Relaxed structures: Cmc21 Al4CO4(010) on Fdd2 PtF4(010)

1 cell of Al4CO4(010) on 2 of PtF4(010), with [100] along [001]; the film is strained by +1.8% and −3.5% in the plane and +1.1% along its normal. The learned potential PET-MAD placed the film on the substrate, for up to three pairs of terminations. DFT then relaxed up to 6 Å on each side of the interface, with the rest of the substrate held and the rest of the film rigid, and the same atoms of each slab alone.

The interface (40 Al, 10 C, 64 F, 40 O and 16 Pt atoms), relaxed in r2SCAN+rVV10:
170
Lattice="-2.8441 4.7468 0 -7.9224 -4.7468 0 0 0 56" pbc="T T F"
F -6.377 0.102 7.017
F -0.994 0.102 7.017
F -9.19 0.105 7.709
F -3.807 0.105 7.709
Pt -7.96 -4.373 8.606
Pt -5.421 0.374 8.606
F -5.654 -1.396 9.15
F -3.114 3.351 9.15
F -7.185 0.845 9.492
F -1.802 0.845 9.492
F -8.396 -1.585 10.141
F -3.012 -1.585 10.141
F -6.972 -3.938 10.3
F -4.433 0.809 10.3
Pt -8.099 0.053 11.039
Pt -2.716 0.053 11.039
F -6.468 -0.546 11.764
F -1.085 -0.546 11.764
F -5.021 -2.874 11.9
F -2.482 1.872 11.9
F -9.121 -0.523 12.62
F -3.738 -0.523 12.62
F -7.752 -2.883 12.667
F -5.213 1.864 12.667
Pt -3.976 -2.348 13.475
Pt -1.437 2.399 13.475
F -5.712 -1.671 14.288
F -7.142 0.72 14.278
F -1.758 0.72 14.278
F -3.173 3.076 14.288
F -6.989 -4.027 15.071
F -8.403 -1.671 15.061
F -3.02 -1.671 15.061
F -4.45 0.72 15.071
Pt -6.668 -2.348 15.874
Pt -4.129 2.399 15.874
F -5.036 -2.857 16.677
F -6.446 -0.499 16.687
F -1.063 -0.499 16.687
F -2.497 1.89 16.677
F -7.716 -2.872 17.46
F -9.15 -0.483 17.47
F -3.766 -0.483 17.47
F -5.177 1.875 17.46
Pt -5.398 0.025 18.273
Pt -0.015 0.025 18.273
F -5.72 -1.654 19.076
F -7.134 0.702 19.086
F -1.751 0.702 19.086
F -3.18 3.093 19.076
F -6.981 -4.045 19.859
F -8.411 -1.654 19.869
F -3.028 -1.654 19.869
F -4.442 0.702 19.859
Pt -8.09 0.025 20.672
Pt -2.707 0.025 20.672
F -1.023 -0.449 21.32
F -2.512 1.906 21.408
F -6.497 -0.538 21.492
F -4.899 -2.922 21.595
F -3.69 -0.582 22.291
F -9.062 -0.409 22.304
F -5.023 1.871 22.365
F -8.089 -3.009 22.799
Pt -1.802 2.633 23.127
Pt -6.653 2.327 23.18
F -3.451 3.705 23.499
F -5.63 -1.98 23.972
F -6.837 0.654 24.038
F -2.59 1.178 24.05
F -9.016 -1.444 24.762
F -5.682 2.937 24.866
Pt -1.214 -0.58 25.273
F -7.598 -3.992 25.384
Pt -6.699 -2.138 25.623
O -5.42 -0.76 26.491
F -6.736 1.285 26.596
F -1.909 -0.182 27.128
F -7.976 -1.984 27.16
Al -4.725 -2.151 27.264
F -4.443 1.94 27.59
Al -5.491 0.553 27.66
F -2.545 4.133 28.289
C -3.396 -1.198 28.446
O -5.766 -2.549 28.68
Al -7.251 -1.608 28.671
Al -4.155 3.628 28.718
O -4.085 -0.128 28.843
O -6.843 0.114 28.874
O -8.331 -2.113 29.867
Al -8.027 1.067 29.948
O -1.647 0.193 29.969
O -3.357 2.514 29.994
Al -3.289 0.774 30.296
Al -9.789 -1.467 30.683
Al -8.308 -3.632 30.802
C -9.443 0.36 31.073
O -6.871 1.896 31.055
C -4.084 0.325 31.983
O -1.537 1.943 31.972
Al -4.275 -1.512 32.286
Al -5.786 1.053 32.283
Al -8.748 0.765 32.807
O -5.722 -2.204 33.114
O -7.091 0.118 33.127
Al -2.711 1.167 33.104
O -5.756 2.569 33.216
O -9.714 0.197 34.141
Al -6.671 -1.207 34.249
O -1.758 0.17 34.24
O -3.13 2.491 34.226
Al -4.788 3.146 34.547
Al -8.234 -3.873 35.071
Al -9.745 -1.325 35.067
C -8.033 -2.028 35.362
O -5.445 -0.48 35.366
C -5.495 2.719 36.287
O -2.907 4.264 36.283
Al -4.362 -1.324 36.583
Al -5.696 0.874 36.581
Al -7.326 -1.602 37.102
O -5.669 -2.255 37.423
O -7.144 0.17 37.41
Al -4.133 3.54 37.4
O -4.334 0.195 37.512
O -8.292 -2.177 38.436
O -1.708 0.118 38.521
Al -8.093 1.167 38.545
O -3.18 2.544 38.535
Al -3.366 0.773 38.843
Al -8.323 -3.699 39.362
Al -9.656 -1.5 39.366
C -9.455 0.345 39.657
O -6.867 1.893 39.662
C -4.072 0.346 40.582
O -1.485 1.891 40.579
Al -4.274 -1.499 40.876
Al -5.784 1.049 40.878
Al -8.748 0.772 41.397
O -5.722 -2.204 41.705
O -7.091 0.118 41.718
Al -2.711 1.167 41.696
O -5.756 2.569 41.807
O -9.714 0.197 42.732
Al -6.671 -1.207 42.84
O -1.758 0.17 42.831
O -3.13 2.491 42.817
Al -4.788 3.146 43.138
Al -8.231 -3.86 43.642
Al -9.742 -1.328 43.643
C -8.031 -2.023 43.974
O -5.473 -0.5 44.083
O -2.923 4.264 44.797
C -5.577 2.664 44.852
Al -4.42 -1.366 45.302
Al -5.737 0.837 45.303
Al -7.401 -1.657 45.773
Al -4.16 3.508 45.832
O -5.734 -2.33 46.099
O -7.207 0.131 46.101
O -4.438 0.119 46.394
O -1.721 0.032 46.907
O -3.202 2.542 46.872
Al -8.519 0.898 47.029
O -8.34 -2.228 47.122
Al -3.142 0.892 47.35
Al -8.461 -3.81 47.998
Al -9.792 -1.579 47.988
C -9.628 0.231 48.321
O -2.1 1.523 48.797

The strained slab of Cmc21 Al4CO4(010) alone (40 Al, 10 C and 40 O atoms), relaxed in r2SCAN+rVV10:
90
Lattice="-2.8441 4.7468 0 -7.9224 -4.7468 0 0 0 35.84" pbc="T T F"
O -5.55 -0.117 7.1
C -5.142 3.31 7.557
Al -3.98 -0.73 7.869
Al -5.297 1.505 7.925
Al -6.564 -0.767 8.528
O -3.855 0.833 8.779
O -5.165 -1.69 8.91
Al -4.047 3.994 8.858
O -6.581 0.858 9.089
O -7.871 -1.525 9.482
O -1.248 0.77 9.784
O -2.716 3.23 9.766
Al -2.913 1.446 10.108
Al -7.594 1.848 10.053
Al -7.861 -3.007 10.575
Al -9.175 -0.808 10.569
C -9.021 1.018 11.031
O -3.547 -2.101 11.093
O -8.917 -2.141 11.8
C -3.561 1.101 11.91
Al -5.277 1.801 12.238
Al -3.763 -0.739 12.25
Al -5.409 -3.238 12.747
Al -2.199 1.916 13.047
O -5.21 -1.455 13.057
O -6.579 0.867 13.07
O -2.4 -1.429 13.159
O -6.358 -3.801 14.083
Al -6.16 -0.458 14.192
O -1.247 0.92 14.182
O -2.619 3.24 14.168
Al -1.432 -0.852 14.49
Al -7.723 -3.124 15.013
Al -9.234 -0.576 15.009
C -7.522 -1.279 15.305
O -4.933 0.269 15.309
C -2.139 -1.279 16.229
O -10.318 0.266 16.226
Al -3.851 -0.575 16.525
Al -5.185 1.623 16.523
Al -6.815 -0.852 17.044
Al -0.777 -0.458 17.343
O -5.157 -1.506 17.365
O -6.632 0.919 17.352
O -3.822 0.945 17.454
O -7.78 -1.428 18.379
Al -4.738 -2.831 18.487
O -1.196 0.867 18.464
O -2.669 3.293 18.478
Al -2.854 1.522 18.785
Al -7.812 -2.95 19.305
Al -9.145 -0.75 19.309
C -6.1 -3.653 19.6
O -6.356 2.642 19.604
O -8.896 -2.107 20.521
C -3.561 1.095 20.525
Al -3.763 -0.75 20.819
Al -5.273 1.798 20.82
Al -5.393 -3.226 21.34
O -5.21 -1.455 21.648
Al -2.199 1.916 21.638
O -2.4 -1.429 21.75
O -6.579 0.867 21.661
O -6.358 -3.801 22.674
Al -6.16 -0.458 22.783
O -1.247 0.92 22.773
O -2.619 3.24 22.759
Al -1.432 -0.852 23.081
Al -7.72 -3.111 23.584
Al -9.23 -0.579 23.585
C -7.52 -1.274 23.917
O -4.962 0.249 24.025
O -7.49 -4.48 24.74
C -5.065 3.413 24.795
Al -3.908 -0.617 25.244
Al -5.225 1.587 25.246
Al -6.89 -0.908 25.716
Al -3.648 4.257 25.775
O -5.222 -1.581 26.041
O -6.696 0.881 26.043
O -3.927 0.868 26.337
O -1.21 0.781 26.849
O -2.691 3.291 26.815
Al -8.007 1.647 26.972
O -7.829 -1.479 27.065
Al -2.631 1.641 27.292
Al -7.949 -3.061 27.941
Al -9.28 -0.83 27.931
C -9.117 0.98 28.264
O -1.588 2.272 28.739
